Relaxed surfaces of CuGeTaSi2HfS (P4/nmm)

Miller indices refer to the conventional cell with roughly a = 3.6 Å, c = 16.9 Å. A slab's termination, or an adsorbate's site, needn't be the most stable one. Unless it was free, the lattice is the bulk crystal's, which may come from another functional.

A (001) slab (2 Cu, 2 Ge, 2 Hf, 2 S, 4 Si and 2 Ta atoms), relaxed in r2SCAN:
14
Lattice="3.5671 0 0 0 3.5671 0 0 0 30.0825" pbc="T T F"
S 2.675 2.675 7.403
Hf 0.892 0.892 8.397
Si 2.675 0.892 10.506
Si 0.892 2.675 10.506
Ta 2.675 2.675 12.503
Ge 0.892 0.892 13.336
Cu 2.675 0.892 15.041
Cu 0.892 2.675 15.041
Ge 2.675 2.675 16.746
Ta 0.892 0.892 17.58
Si 2.675 0.892 19.577
Si 0.892 2.675 19.577
Hf 2.675 2.675 21.685
S 0.892 0.892 22.68

A (113) slab (10 Cu, 10 Ge, 10 Hf, 10 S, 20 Si and 10 Ta atoms), relaxed in r2SCAN:
70
Lattice="5.0446 0 0 2.5223 18.6099 0 0 0 25.7176" pbc="T T F"
Ge 2.522 0.061 7.601
Si 1.274 3.055 7.76
Si 3.77 3.055 7.76
S 2.522 6.274 7.78
Hf 5.045 5.489 7.882
Ta 5.045 0.698 8.243
Cu 3.782 16.574 8.179
Cu 6.307 16.574 8.179
Ge 5.045 14.438 8.268
S 5.045 8.112 8.614
Ta 2.522 13.711 8.598
Si 3.788 11.417 8.662
Si 6.301 11.417 8.662
Hf 2.522 8.85 9.077
Hf 2.522 4.515 9.881
Si 1.256 2.067 10.062
Si 3.788 2.067 10.062
Ge 2.522 17.516 10.054
S 5.045 5.331 10.306
Cu 3.825 15.46 10.446
Cu 6.264 15.46 10.446
Ta 5.045 18.347 10.417
Ta 5.045 12.737 10.708
S 2.522 7.104 10.95
Si 3.782 10.407 10.991
Si 6.307 10.407 10.991
Ge 2.522 13.455 11.082
Hf 5.045 7.905 11.294
Hf 5.045 3.493 12.15
Ge 5.045 16.542 12.342
Si 1.265 1.024 12.383
Si 3.78 1.024 12.383
S 2.522 4.324 12.475
Ta 2.522 17.323 12.718
Cu 3.796 14.508 12.859
Cu 6.293 14.508 12.859
Ta 2.522 11.692 13
S 5.045 6.081 13.243
Si 3.787 9.382 13.334
Si 6.302 9.382 13.334
Ge 5.045 12.473 13.375
Hf 2.522 6.913 13.568
Hf 2.522 2.5 14.423
Ge 2.522 15.56 14.636
Si 3.782 18.608 14.727
Si 6.307 18.608 14.727
S 5.045 3.301 14.767
Ta 5.045 16.278 15.01
Ta 5.045 10.668 15.3
Cu 3.825 13.555 15.271
Cu 6.264 13.555 15.271
S 2.522 5.074 15.411
Si 1.266 8.338 15.656
Si 3.779 8.338 15.656
Ge 2.522 11.5 15.664
Hf 5.045 5.891 15.836
Hf 5.045 1.556 16.641
S 2.522 2.293 17.103
Ta 2.522 15.305 17.12
Si 3.788 17.599 17.056
Si 6.301 17.599 17.056
Ge 5.045 14.578 17.45
Ta 2.522 9.708 17.475
Cu 3.782 12.441 17.538
Cu 6.307 12.441 17.538
Hf 2.522 4.916 17.836
S 5.045 4.132 17.938
Si 1.248 7.35 17.958
Si 3.797 7.35 17.958
Ge 5.045 10.344 18.117

A (103) slab (8 Cu, 8 Ge, 8 Hf, 8 S, 16 Si and 8 Ta atoms), relaxed in r2SCAN:
56
Lattice="3.5671 0 0 0 20.0895 0 0 0 26.7831" pbc="T T F"
Si 2.675 3.42 7.433
S 2.675 7.033 7.724
Ta 2.675 0.897 8.004
Cu 2.675 17.667 8.052
Ge 2.675 15.251 8.436
Ge 0.892 19.166 8.58
Hf 0.892 5.396 8.694
Si 2.675 11.8 8.8
Si 0.892 2.587 8.907
Hf 2.675 9.087 9.398
Cu 0.892 16.692 9.415
Ta 0.892 13.599 9.839
Si 0.892 11.023 10.321
Si 2.675 1.511 10.426
S 0.892 7.523 10.385
S 2.675 5.013 10.647
Ta 2.675 18.928 10.734
Cu 2.675 15.751 10.944
Hf 0.892 3.302 11.622
Si 0.892 0.489 11.837
Ge 2.675 13.398 11.758
Ge 0.892 17.227 11.815
Si 2.675 10.115 11.942
Hf 2.675 7.352 12.309
Cu 0.892 14.878 12.601
Ta 0.892 11.79 12.973
S 0.892 5.631 13.227
Si 2.675 19.598 13.324
Si 0.892 9.181 13.459
S 2.675 3.058 13.556
Ta 2.675 16.988 13.81
Cu 2.675 13.9 14.182
Hf 0.892 1.337 14.475
Si 0.892 18.663 14.841
Si 2.675 8.2 14.946
Ge 2.675 11.551 14.969
Ge 0.892 15.38 15.025
Hf 2.675 5.387 15.161
Cu 0.892 13.028 15.839
Ta 0.892 9.851 16.049
S 0.892 3.676 16.136
S 2.675 1.166 16.398
Si 0.892 7.178 16.357
Si 2.675 17.756 16.462
Ta 2.675 15.179 16.944
Cu 2.675 12.086 17.368
Hf 0.892 19.692 17.385
Si 2.675 6.102 17.876
Si 0.892 16.978 17.983
Hf 2.675 3.293 18.089
Ge 2.675 9.612 18.203
Ge 0.892 13.527 18.347
Cu 0.892 11.111 18.731
Ta 0.892 7.792 18.779
S 0.892 1.655 19.059
Si 0.892 5.269 19.35

A (112) slab (10 Cu, 10 Ge, 10 Hf, 10 S, 20 Si and 10 Ta atoms), relaxed in r2SCAN with the first 25 atoms held:
70
Lattice="5.0446 0 0 0 17.7347 0 0 0 26.6019" pbc="T T F"
Ge 2.522 16.853 11.122
Hf 2.522 8.125 11.163
Ta 0 17.652 11.359
Cu 1.261 14.865 11.848
Cu 3.783 14.865 11.848
Ta 0 12.078 12.336
Hf 2.522 3.87 12.532
Ge 2.522 12.876 12.573
S 0 4.719 12.784
Si 1.261 9.809 12.979
Si 3.783 9.809 12.979
Si 1.261 1.468 13.135
Si 3.783 1.468 13.135
S 2.522 6.559 13.33
Ge 0 16.136 13.54
Hf 0 7.407 13.581
Ta 2.522 16.934 13.777
Cu 1.261 14.147 14.266
Cu 3.783 14.147 14.266
Ta 2.522 11.361 14.754
Hf 0 3.153 14.95
Ge 0 12.159 14.991
S 2.522 4.001 15.202
Si 1.261 9.092 15.397
Si 3.783 9.092 15.397
Ge 2.522 14.078 7.459
Ta 0 13.5 7.758
S 0 6.052 7.861
Hf 2.522 5.295 8.068
Si 1.274 11.242 8.088
Si 3.77 11.242 8.088
Si 1.257 2.865 8.253
Si 3.788 2.865 8.253
S 2.522 7.98 8.472
Ge 0 17.621 8.495
Hf 0 8.75 8.828
Ta 2.522 0.593 9.047
Cu 1.287 15.59 9.204
Cu 3.758 15.59 9.204
Ta 2.522 12.794 9.975
Hf 0 4.59 10.176
Ge 0 13.668 10.215
S 2.522 5.451 10.492
Si 1.257 10.549 10.516
Si 3.788 10.549 10.516
Si 1.265 2.177 10.674
Si 3.78 2.177 10.674
S 0 7.274 10.928
Si 1.263 0.729 15.605
Si 3.782 0.729 15.605
S 0 5.82 15.624
Hf 2.522 6.693 15.926
Ge 2.522 15.424 15.908
Ta 0 16.206 16.176
Cu 1.249 13.461 16.659
Cu 3.796 13.461 16.659
Ta 0 10.669 17.104
Hf 2.522 2.524 17.298
S 0 3.297 17.654
Ge 2.522 11.227 17.7
Si 1.27 8.402 17.834
Si 3.774 8.402 17.834
Hf 0 5.979 18.045
Si 1.254 0.035 18.057
Si 3.79 0.035 18.057
S 2.522 5.227 18.256
Ta 2.522 15.485 18.394
Ge 0 15.016 18.841
Cu 1.257 12.891 18.942
Cu 3.787 12.891 18.942

A (112) slab (10 Cu, 10 Ge, 10 Hf, 10 S, 20 Si and 10 Ta atoms), relaxed in r2SCAN:
70
Lattice="5.0446 0 0 0 17.7347 0 0 0 27.0905" pbc="T T F"
Cu 1.605 16.647 7.649
Ge 5.025 14.735 7.852
Ta 2.514 14.165 8.251
S 2.531 6.793 8.362
Hf 0.009 6.034 8.566
Si 1.255 11.917 8.597
Si 3.807 11.916 8.609
Si 1.282 3.619 8.729
Si 3.781 3.609 8.727
Ge 2.549 0.732 8.87
S 0.01 8.698 8.991
Hf 2.533 9.462 9.348
Ta 0.018 1.34 9.482
Cu 3.768 16.314 9.545
Cu 1.205 16.216 9.904
Ta 0.03 13.506 10.463
Hf 2.526 5.307 10.668
Ge 2.558 14.347 10.725
S 0.005 6.168 10.994
Si 1.28 11.263 11.049
Si 3.792 11.265 11.048
Si 1.25 2.902 11.142
Si 3.785 2.897 11.143
S 2.53 7.992 11.432
Ge 5.003 17.499 11.488
Hf 0.008 8.834 11.68
Ta 2.497 0.624 11.762
Cu 1.245 15.601 12.346
Cu 3.796 15.603 12.332
Ta 2.542 12.811 12.882
Hf 5.04 4.568 13.04
Ge 0.017 13.581 13.094
S 2.52 5.436 13.266
Si 1.271 10.564 13.518
Si 3.797 10.565 13.52
Si 1.251 2.148 13.573
Si 3.769 2.147 13.57
S 0.002 7.277 13.825
Ge 2.506 16.866 13.996
Hf 2.527 8.145 14.05
Ta 5.025 17.636 14.209
Cu 1.277 14.847 14.744
Cu 3.771 14.844 14.758
Ta 0.025 12.089 15.328
Hf 2.514 3.878 15.411
Ge 2.564 12.948 15.602
S 5.037 4.72 15.658
Si 1.272 9.81 15.949
Si 3.782 9.816 15.947
Si 1.242 1.449 16.041
Si 3.775 1.448 16.042
S 2.518 6.545 16.097
Hf 5.041 7.406 16.423
Ge 5.009 16.1 16.366
Ta 2.492 16.941 16.627
Cu 1.317 14.231 17.187
Cu 3.799 14.133 17.545
Ta 2.504 11.372 17.609
Hf 5.034 3.251 17.743
S 2.513 4.014 18.1
Ge 5.018 11.98 18.22
Si 1.241 9.093 18.362
Si 3.786 9.103 18.364
Si 1.267 0.795 18.494
Si 3.76 0.796 18.482
Hf 2.513 6.679 18.525
S 5.036 5.92 18.729
Ta 0.009 16.283 18.84
Ge 2.542 15.713 19.239
Cu 0.917 13.8 19.442

A (111) slab (10 Cu, 10 Ge, 10 Hf, 10 S, 20 Si and 10 Ta atoms), relaxed in r2SCAN:
70
Lattice="5.0446 0 0 2.5223 17.1882 0 0 0 26.976" pbc="T T F"
Ge 5.045 1.676 7.304
Ta 2.522 2.156 7.85
Si 3.805 12.354 7.918
Si 6.284 12.354 7.918
S 2.522 7.209 8.274
Cu 3.787 16.915 8.395
Cu 6.302 16.915 8.395
Hf 5.045 6.503 8.587
S 5.045 9.172 8.621
Hf 2.522 10.02 8.876
Si 1.25 4.088 9.068
Si 3.795 4.088 9.068
Ge 2.522 14.927 9.067
Ta 5.045 14.141 9.413
Ge 2.522 1.046 10.07
Ta 5.045 1.941 10.168
Si 3.786 11.986 10.331
Si 6.303 11.986 10.331
Hf 2.522 6.019 10.769
Cu 3.74 16.377 10.92
Cu 6.349 16.377 10.92
S 5.045 6.898 10.971
S 2.522 8.787 11.139
Hf 5.045 9.668 11.263
Si 1.261 3.71 11.631
Si 3.783 3.71 11.631
Ta 2.522 13.783 11.824
Ge 5.045 14.609 11.964
Ge 5.045 0.713 12.484
Ta 2.522 1.555 12.656
Si 3.777 11.634 12.832
Si 6.313 11.634 12.832
Hf 5.045 5.637 13.249
S 2.522 6.522 13.36
Cu 3.793 16.078 13.488
Cu 6.297 16.078 13.488
S 5.045 8.445 13.616
Hf 2.522 9.331 13.727
Si 1.254 3.333 14.144
Si 3.79 3.333 14.144
Ta 5.045 13.413 14.32
Ge 2.522 14.255 14.492
Ge 2.522 0.358 15.012
Ta 5.045 1.184 15.152
Si 3.784 11.257 15.345
Si 6.306 11.257 15.345
Hf 2.522 5.3 15.713
S 5.045 6.181 15.837
S 2.522 8.069 16.005
Cu 3.74 15.778 16.056
Cu 6.349 15.778 16.056
Hf 5.045 8.948 16.207
Si 1.264 2.981 16.645
Si 3.78 2.981 16.645
Ta 2.522 13.026 16.808
Ge 5.045 13.922 16.906
Ta 2.522 0.826 17.563
Ge 5.045 0.041 17.909
Si 3.772 10.879 17.908
Si 6.317 10.879 17.908
Hf 5.045 4.948 18.1
S 2.522 5.795 18.355
Hf 2.522 8.465 18.389
Cu 3.787 15.241 18.581
Cu 6.302 15.241 18.581
S 5.045 7.759 18.702
Si 1.283 2.613 19.058
Si 3.762 2.613 19.058
Ta 5.045 12.811 19.126
Ge 2.522 13.292 19.672

A (101) slab (6 Cu, 6 Ge, 6 Hf, 6 S, 12 Si and 6 Ta atoms), relaxed in r2SCAN:
42
Lattice="3.5671 0 0 0 17.3722 0 0 0 25.5859" pbc="T T F"
Si 2.675 11.867 7.696
S 2.675 7.022 8.215
Ta 0.892 13.81 8.172
Cu 2.675 16.102 8.284
Ge 0.892 0.33 8.405
Si 2.675 3.575 9.152
Hf 2.675 9.45 9.155
Si 0.892 11.58 9.387
Hf 0.892 5.781 9.687
Ge 2.675 14.274 9.932
Cu 0.892 15.962 10.142
Ta 2.675 1.194 10.386
S 0.892 8.358 10.619
Si 0.892 3.188 10.789
Si 2.675 11.292 11.228
S 2.675 6.128 11.641
Ta 0.892 13.21 11.591
Ge 0.892 0.039 12.043
Cu 2.675 15.667 11.952
Hf 2.675 8.856 12.494
Si 2.675 2.757 12.592
Si 0.892 10.954 12.994
Hf 0.892 4.854 13.092
Ge 2.675 13.671 13.543
Cu 0.892 15.415 13.634
S 0.892 7.582 13.944
Ta 2.675 0.5 13.995
Si 0.892 2.418 14.358
Si 2.675 10.522 14.797
S 2.675 5.352 14.967
Ta 0.892 12.516 15.2
Cu 2.675 15.121 15.444
Ge 0.892 16.808 15.654
Hf 2.675 7.93 15.899
Si 2.675 2.13 16.199
Hf 0.892 4.261 16.431
Si 0.892 10.135 16.434
Ge 2.675 13.38 17.181
Cu 0.892 14.981 17.302
S 0.892 6.688 17.371
Ta 2.675 17.273 17.414
Si 0.892 1.843 17.89

A (214) slab (14 Cu, 14 Ge, 14 Hf, 14 S, 28 Si and 14 Ta atoms), relaxed in r2SCAN:
98
Lattice="7.9762 0 0 3.1905 18.1601 0 0 0 25.3824" pbc="T T F"
S 10.058 12.315 7.518
Cu 7.145 3.746 7.748
Ge 6.652 1.445 7.845
Si 9.248 7.383 7.881
Si 2.907 15.784 7.903
Cu 4.701 2.649 8.145
Ta 2.667 5.192 8.054
Ge 5.221 5.063 8.276
Hf 4.276 13.357 8.282
Si 3.633 7.504 8.553
Si 5.231 15.944 8.614
Hf 2.148 9.906 8.712
Ge 2.855 1.127 8.843
Ta 3.697 18.125 8.799
S 6.776 12.918 8.882
Cu 1.14 3.082 9.002
S 4.483 10.802 9.009
Si 7.595 16.301 9.241
Ta 7.627 5.764 9.335
Si 5.976 7.81 9.267
Hf 9.171 13.979 9.412
Cu 3.446 3.291 10.039
Si 8.356 8.134 10.041
Ta 5.183 0.578 10.111
Si 9.99 16.562 10.07
Hf 6.727 10.386 10.154
Ge 7.561 1.759 10.449
Ge 1.945 5.129 10.408
Cu 5.923 3.641 10.472
S 9.161 11.435 10.489
S 3.558 13.46 10.599
Ta 4.384 6.178 10.807
Si 2.796 8.301 10.833
Hf 6.019 14.544 10.924
Si 4.403 16.811 10.865
Cu 8.293 3.756 11.535
Si 6.8 17.141 11.523
Ta 1.991 1.122 11.567
Si 5.186 8.556 11.584
Hf 3.59 10.879 11.558
Ge 6.784 5.696 11.784
S 8.392 14.029 11.926
Ge 4.396 2.235 12.005
S 5.97 11.99 11.979
Ta 1.199 6.761 12.321
Si 7.563 8.863 12.34
Si 9.16 17.422 12.299
Cu 2.773 4.074 12.407
Hf 2.779 15.144 12.402
Cu 5.204 4.333 12.975
Hf 8.387 11.424 12.981
Si 3.604 17.705 13.042
Ta 6.777 1.647 13.062
Si 2.007 9.146 13.084
Ge 3.58 6.173 13.377
S 5.196 14.578 13.403
S 2.774 12.539 13.456
Ge 1.192 2.712 13.599
Cu 7.659 4.652 13.847
Ta 5.985 7.286 13.815
Hf 7.577 15.689 13.825
Si 5.981 18.012 13.798
Si 4.367 9.427 13.859
Si 5.18 0.107 14.549
Si 6.763 9.757 14.517
Hf 5.147 12.024 14.458
Ta 3.592 2.23 14.575
S 7.609 13.108 14.784
Cu 2.053 4.767 14.91
Ge 8.391 6.648 14.933
S 9.982 15.133 14.893
Ge 6.031 3.279 14.974
Hf 4.44 16.182 15.228
Si 7.597 0.274 15.341
Cu 4.53 5.117 15.343
Ta 2.793 7.83 15.271
Si 9.153 10.006 15.312
Ta 8.325 2.644 16.047
Hf 9.972 12.589 15.97
Si 2 0.598 16.115
Si 3.572 10.267 16.141
Cu 6.836 5.326 16.38
S 6.684 15.766 16.373
Ge 5.121 7.281 16.539
S 4.39 13.65 16.5
Ta 7.469 8.443 16.584
Hf 9.019 16.662 16.67
Si 4.344 0.904 16.829
Si 5.936 10.624 16.768
Ge 2.756 3.345 17.107
Hf 6.891 13.211 17.1
Cu 3.275 5.758 17.238
Ta 5.309 3.215 17.328
Si 6.704 1.025 17.501
Ge 1.324 6.963 17.537
Si 8.26 10.784 17.48
Cu 0.831 4.662 17.634
S 9.085 14.253 17.865

A (216) slab (16 Cu, 16 Ge, 16 Hf, 16 S, 32 Si and 16 Ta atoms), relaxed in r2SCAN:
112
Lattice="7.9762 0 0 -3.1905 19.5111 0 0 0 26.5466" pbc="T T F"
Si 2.918 16.632 7.491
S 2.081 13.113 7.656
Ge 1.325 0.472 7.914
Cu -0.234 2.384 8.078
Ta 3.676 19.08 8.101
Hf 4.262 14.265 8.246
Si -2.755 16.93 8.209
Ge 0.553 4.632 8.391
Cu 2.096 2.806 8.614
Si 1.306 8.232 8.694
Si -0.396 17.301 8.744
S -1.215 13.928 8.888
Ta 2.644 6.02 9.142
Ge 5.835 1.653 9.241
Hf 2.144 10.838 9.17
Ta 3.562 0.318 9.315
Cu 4.313 3.522 9.31
S 4.484 11.814 9.316
Hf 1.176 15.028 9.276
Si 3.636 8.449 9.375
Si 1.975 17.694 9.512
Ge 5.219 5.802 9.587
Cu 6.765 3.843 9.918
Si 5.991 8.805 10.01
Si 4.379 18.077 10.288
Ta -0.362 6.736 10.357
Hf -1.236 11.528 10.501
S 3.548 14.713 10.515
Ta 0.37 1.097 10.582
Si 0.379 9.248 10.724
S 1.182 12.651 10.704
Hf -1.969 15.831 10.677
Ge 2.788 2.28 10.846
Cu 1.172 4.125 10.761
Si -1.202 18.491 10.896
Cu 3.61 4.583 11.452
Ge 1.978 6.407 11.509
Si 2.805 9.582 11.484
Si 1.179 18.908 11.597
Ta 4.375 7.482 11.809
Hf 3.604 12.254 11.819
S 0.401 15.47 11.762
Ta 5.171 1.92 11.966
Cu 5.957 4.972 12.031
Hf 2.765 16.662 12.045
S -1.988 13.416 12.059
Ge -0.433 3.05 12.229
Si 5.214 9.947 12.171
Si 3.573 19.328 12.283
Cu 0.359 5.278 12.887
Ge 6.762 7.124 12.885
Si -0.396 10.37 12.881
Si 1.187 0.192 12.964
S 5.188 16.264 13.121
Ta 1.208 8.265 13.183
Hf 0.409 13.037 13.188
Ta 1.982 2.691 13.364
S 2.788 14.203 13.425
Hf -0.409 17.43 13.359
Si 2.003 10.764 13.582
Si 3.586 0.586 13.666
Ge 4.405 3.832 13.662
Cu 2.832 5.678 13.66
Ge 3.624 7.906 14.317
Si 4.403 11.139 14.263
Si 5.953 1.009 14.375
Cu 5.21 5.984 14.515
Hf 5.211 13.805 14.501
S 1.988 17.051 14.488
Ta 5.996 9.036 14.58
Ta 6.792 3.474 14.738
Hf 4.372 18.213 14.728
S -0.401 14.997 14.784
Si -1.179 11.559 14.95
Ge 1.213 4.549 15.037
Si 0.385 1.374 15.063
Cu -0.419 6.373 15.094
Ge 0.403 8.676 15.701
Si 1.202 11.976 15.651
Si 2.812 1.708 15.823
Cu 2.019 6.831 15.785
S -1.182 17.817 15.842
Hf 1.969 14.636 15.869
Ta 2.821 9.859 15.964
S 4.429 15.754 16.032
Hf 1.236 18.939 16.045
Ta 3.553 4.219 16.19
Si 3.597 12.39 16.258
Si 5.176 2.151 16.537
Cu 4.402 7.113 16.628
Ge 5.948 5.154 16.959
Si -1.975 12.774 17.034
Si 7.53 2.507 17.171
Cu -1.123 7.434 17.237
Ta -0.372 10.638 17.231
S 3.493 18.653 17.23
Ge 5.331 9.303 17.305
Hf -1.176 15.439 17.27
Hf 1.047 0.118 17.376
Ta 0.547 4.936 17.404
S 1.215 16.539 17.659
Si 0.396 13.166 17.803
Si 1.884 2.724 17.853
Cu 1.095 8.15 17.933
Ge 2.638 6.324 18.156
Si 2.755 13.537 18.338
Hf 3.714 16.202 18.3
Ta 4.3 11.388 18.445
Cu 3.424 8.572 18.468
Ge 1.865 10.484 18.632
S -2.081 17.354 18.89
Si 5.058 13.835 19.055

A (212) slab (14 Cu, 14 Ge, 14 Hf, 14 S, 28 Si and 14 Ta atoms), relaxed in r2SCAN:
98
Lattice="7.9762 0 0 1.5952 17.2989 0 0 0 25.8183" pbc="T T F"
Ge 0.692 2.603 7.305
S 5.269 10.82 7.62
Si 6.79 5.935 7.887
Si 3.589 14.21 7.93
Cu 4.59 1.125 8.071
Cu 6.964 1.349 8.39
Ta 2.683 3.852 8.379
Hf 5.377 8.247 8.429
Si 1.218 6.013 8.471
Ta 2.009 16.148 8.455
Ge 5.266 3.374 8.648
Hf 7.425 11.724 8.567
Si 5.961 14.135 8.586
Ge 4.452 16.882 8.595
S 7.673 9.084 8.855
S 1.942 11.173 9.099
Si 3.604 6.187 9.214
Cu 1.316 1.483 9.35
Si 8.348 14.294 9.272
Ta 7.614 4.185 9.692
Hf 4.316 12.155 9.766
Ta 6.797 16.394 9.84
Hf 1.961 8.429 9.867
Cu 3.596 1.764 10.189
Si 5.997 6.272 10.159
Si 2.737 14.413 10.196
S 4.37 9.416 10.405
Ge 7.548 0.139 10.462
Cu 5.961 1.984 10.723
Ge 1.98 3.471 10.736
Si 8.405 6.407 10.9
S 6.735 11.429 10.874
Si 5.172 14.572 10.93
Ta 4.386 4.475 11.284
Hf 6.788 8.689 11.369
Hf 1.191 12.437 11.376
Ta 3.566 16.663 11.393
Si 2.808 6.555 11.702
Si 7.562 14.711 11.724
Cu 0.385 1.967 11.754
Ge 4.383 0.339 11.983
S 1.202 9.701 11.962
Ge 6.787 3.815 12.166
S 3.591 11.736 12.278
Si 5.178 6.687 12.522
Si 1.975 14.864 12.547
Cu 2.78 2.114 12.612
Ta 1.2 4.769 12.872
Hf 3.615 8.948 12.863
Ta 8.372 16.943 12.947
Hf 5.956 12.764 12.955
Cu 5.197 2.299 13.206
Si 7.596 6.848 13.271
Si 4.394 15.025 13.296
S 5.981 9.976 13.54
Ge 1.189 0.599 13.653
Ge 3.593 4.074 13.835
S 8.37 12.011 13.856
Cu 7.591 2.446 14.065
Si 2.009 7.001 14.095
Si 6.764 15.157 14.117
Ta 6.006 5.049 14.425
Hf 8.38 9.275 14.442
Hf 2.783 13.023 14.45
Ta 5.185 17.238 14.534
Si 4.399 7.14 14.888
S 2.836 10.284 14.944
Si 9.143 15.305 14.918
Ge 5.996 0.942 15.082
Cu 2.015 2.429 15.095
Ge 0.428 4.275 15.356
S 5.202 12.296 15.413
Cu 4.38 2.649 15.629
Si 6.834 7.299 15.622
Si 3.575 15.441 15.659
Ta 2.774 5.318 15.978
Hf 7.61 13.283 15.951
Ta 0.362 0.228 16.126
Hf 5.256 9.557 16.053
Cu 6.661 2.93 16.468
Si 1.224 7.419 16.546
Si 5.967 15.525 16.605
S 7.63 10.539 16.719
S 1.899 12.628 16.963
Ge 2.71 1.039 17.17
Ge 5.119 4.83 17.224
Si 3.61 7.577 17.232
Hf 2.147 9.988 17.252
Si 8.354 15.699 17.347
Ta 5.293 0.561 17.439
Cu 1.012 3.065 17.428
Ta 7.562 5.564 17.363
Hf 4.195 13.465 17.389
Cu 3.387 3.288 17.747
Si 5.982 7.502 17.889
Si 2.781 15.777 17.932
S 4.303 10.892 18.198
Ge 7.284 1.81 18.513
